Relaxed surfaces of NbPt2 (Immm)

Miller indices refer to the conventional cell with roughly a = 2.8 Å, b = 4.0 Å, c = 8.5 Å. A slab's termination, or an adsorbate's site, needn't be the most stable one. Unless it was free, the lattice is the bulk crystal's, which may come from another functional.

A (110) slab (7 Nb and 14 Pt atoms), relaxed in PBEsol:
21
Lattice="4.8378 0 0 -2.4189 4.2284 0 0 0 28.4554" pbc="T T F"
Nb 0.247 0 7.422
Pt 2.615 1.379 7.422
Pt 0.196 2.849 7.422
Nb 3.223 0 9.64
Pt 0.79 1.375 9.667
Pt -1.629 2.853 9.667
Nb 1.596 0 11.957
Pt 4.011 1.391 11.953
Pt 1.592 2.837 11.953
Nb 0.011 0 14.228
Pt 2.43 1.392 14.228
Pt 0.011 2.837 14.228
Nb 3.265 0 16.498
Pt 0.85 1.391 16.502
Pt -1.569 2.837 16.502
Nb 1.637 0 18.816
Pt -0.767 1.375 18.788
Pt 1.652 2.853 18.788
Nb 4.614 0 21.033
Pt 2.246 1.379 21.034
Pt -0.173 2.849 21.034

A (001) slab (4 Nb and 8 Pt atoms), relaxed in PBEsol:
12
Lattice="2.7898 0 0 0 3.9524 0 0 0 30.2475" pbc="T T F"
Pt 0 0 7.45
Nb 1.395 1.976 8.804
Pt 0 0 10.213
Pt 1.395 1.976 11.62
Nb 0 0 13.006
Pt 1.395 1.976 14.396
Pt 0 0 15.851
Nb 1.395 1.976 17.241
Pt 0 0 18.628
Pt 1.395 1.976 20.035
Nb 0 0 21.444
Pt 1.395 1.976 22.797

A (013) slab (7 Nb and 14 Pt atoms), relaxed in PBEsol:
21
Lattice="2.7898 0 0 1.3949 7.282 0 0 0 28.5799" pbc="T T F"
Pt 2.789 1.573 7.418
Pt 1.394 3.994 7.363
Nb 2.789 6.405 7.555
Nb 1.394 2.353 9.675
Pt 2.789 4.758 9.705
Pt 1.393 7.218 9.73
Pt 1.395 0.732 12.023
Pt 2.789 3.166 11.965
Nb 1.394 5.584 11.991
Nb 2.79 1.525 14.29
Pt 1.395 3.94 14.301
Pt 2.789 6.392 14.279
Pt 1.395 2.318 16.557
Nb 2.79 4.748 16.589
Pt 1.396 7.166 16.615
Nb 1.396 0.698 18.905
Pt 2.791 3.114 18.85
Pt 1.396 5.574 18.875
Nb 1.396 3.927 21.025
Pt 2.79 1.478 21.162
Pt 2.791 6.338 21.217

A (015) slab (10 Nb and 20 Pt atoms), relaxed in PBEsol:
30
Lattice="2.7898 0 0 1.3949 10.7478 0 0 0 29.7776" pbc="T T F"
Pt 1.395 9.562 7.458
Nb 2.79 7.273 8.086
Pt 1.395 4.89 8.372
Pt 2.79 2.539 8.917
Nb 1.395 0.148 9.446
Pt 1.395 8.525 10.047
Pt 2.79 6.11 10.512
Nb 1.395 3.753 10.969
Pt 2.79 1.407 11.499
Pt 2.79 9.803 12.077
Nb 1.395 7.409 12.564
Pt 2.79 5.036 13.048
Pt 1.395 2.667 13.604
Nb 2.79 0.317 14.115
Pt 2.79 8.697 14.62
Pt 1.395 6.298 15.157
Nb 2.79 3.93 15.662
Pt 1.395 1.58 16.174
Pt 1.395 9.959 16.729
Nb 2.79 7.585 17.213
Pt 1.395 5.192 17.7
Pt 2.79 2.84 18.278
Nb 1.395 0.494 18.809
Pt 1.395 8.885 19.266
Pt 2.79 6.47 19.73
Nb 1.395 4.099 20.332
Pt 2.79 1.708 20.86
Pt 2.79 10.105 21.406
Nb 1.395 7.722 21.691
Pt 2.79 5.432 22.32
